Relaxed structures: Fd-3m PrPt2(100) on Fm-3m HfN(100)

4 cells of PrPt2(100) on 13 of HfN(100), with [01-1] along [015]; the film is strained by +4.8% and +4.8% in the plane and −6.0% along its normal. The learned potential PET-MAD placed the film on the substrate, for up to three pairs of terminations. DFT then relaxed up to 6 Å on each side of the interface, with the rest of the substrate held and the rest of the film rigid, and the same atoms of each slab alone.

The strained slab of Fd-3m PrPt2(100) alone (24 Pr and 48 Pt atoms), relaxed in r2SCAN+rVV10:
72
Lattice="-9.5759 -6.3839 0 6.3839 -9.5759 0 0 0 23.04" pbc="T T F"
Pt -4.401 -12.47 6.308
Pr 4.063 -8.981 6.525
Pr -2.151 -10.165 6.734
Pr -4.297 -6.889 6.742
Pr 2.455 -5.692 6.754
Pt -4.943 -9.883 7.123
Pt 1.147 -8.171 7.219
Pt -1.426 -7.517 7.23
Pt -6.956 -5.711 7.647
Pt -2.317 -2.136 7.584
Pt 0.205 -0.52 7.603
Pt -4.233 -4.051 7.681
Pr -1.257 -4.843 7.832
Pr -3.003 -13.575 8.38
Pr 1.41 -10.671 8.416
Pr -7.011 -8.597 8.408
Pt -3.35 -8.374 9.236
Pt 3.074 -7.455 9.21
Pt 1.505 -5.062 9.337
Pt -0.087 -13.172 9.374
Pt -1.705 -10.75 9.374
Pt 4.595 -9.781 9.376
Pt -0.255 -2.594 9.44
Pt -4.965 -5.974 9.454
Pr -4.919 -11.043 9.972
Pr -0.239 -7.794 9.975
Pr -3.238 -3.312 10.304
Pr -8.143 -6.269 10.382
Pt -5.358 -8.036 11.118
Pt 5.025 -7.792 11.12
Pt -0.63 -4.817 11.057
Pt -2.136 -12.706 11.2
Pt 0.299 -11.096 11.181
Pt 2.619 -9.49 11.15
Pt -2.954 -6.422 11.175
Pt 1.815 -3.125 11.216
Pr -2.542 -9.511 12.078
Pr 2.246 -6.319 12.078
Pr -5.734 -4.723 12.078
Pr -0.946 -1.531 12.078
Pt -2.558 -14.679 13.033
Pt -4.122 -12.329 13.035
Pt 2.23 -11.487 13.033
Pt -5.75 -9.891 13.033
Pt 0.666 -9.137 13.035
Pt -7.314 -7.541 13.035
Pt -0.962 -6.699 13.033
Pt -2.526 -4.349 13.035
Pr -0.952 -11.905 13.916
Pr 3.836 -8.713 13.916
Pr -4.144 -7.117 13.916
Pr 0.644 -3.925 13.916
Pt -3.737 -10.309 14.797
Pt -1.341 -8.713 14.798
Pt 1.051 -7.117 14.797
Pt -6.929 -5.521 14.797
Pt 3.447 -5.521 14.798
Pt -4.534 -3.925 14.798
Pt -2.141 -2.329 14.797
Pt 0.255 -0.733 14.798
Pr -3.348 -13.493 16.081
Pr 1.44 -10.301 16.081
Pr -6.54 -8.705 16.081
Pr -1.752 -5.513 16.081
Pt -0.227 -12.989 16.464
Pt -1.677 -10.812 16.472
Pt 4.562 -9.797 16.464
Pt -3.418 -8.201 16.464
Pt 3.111 -7.62 16.472
Pt -4.869 -6.024 16.472
Pt 1.369 -5.009 16.464
Pt -0.081 -2.832 16.472
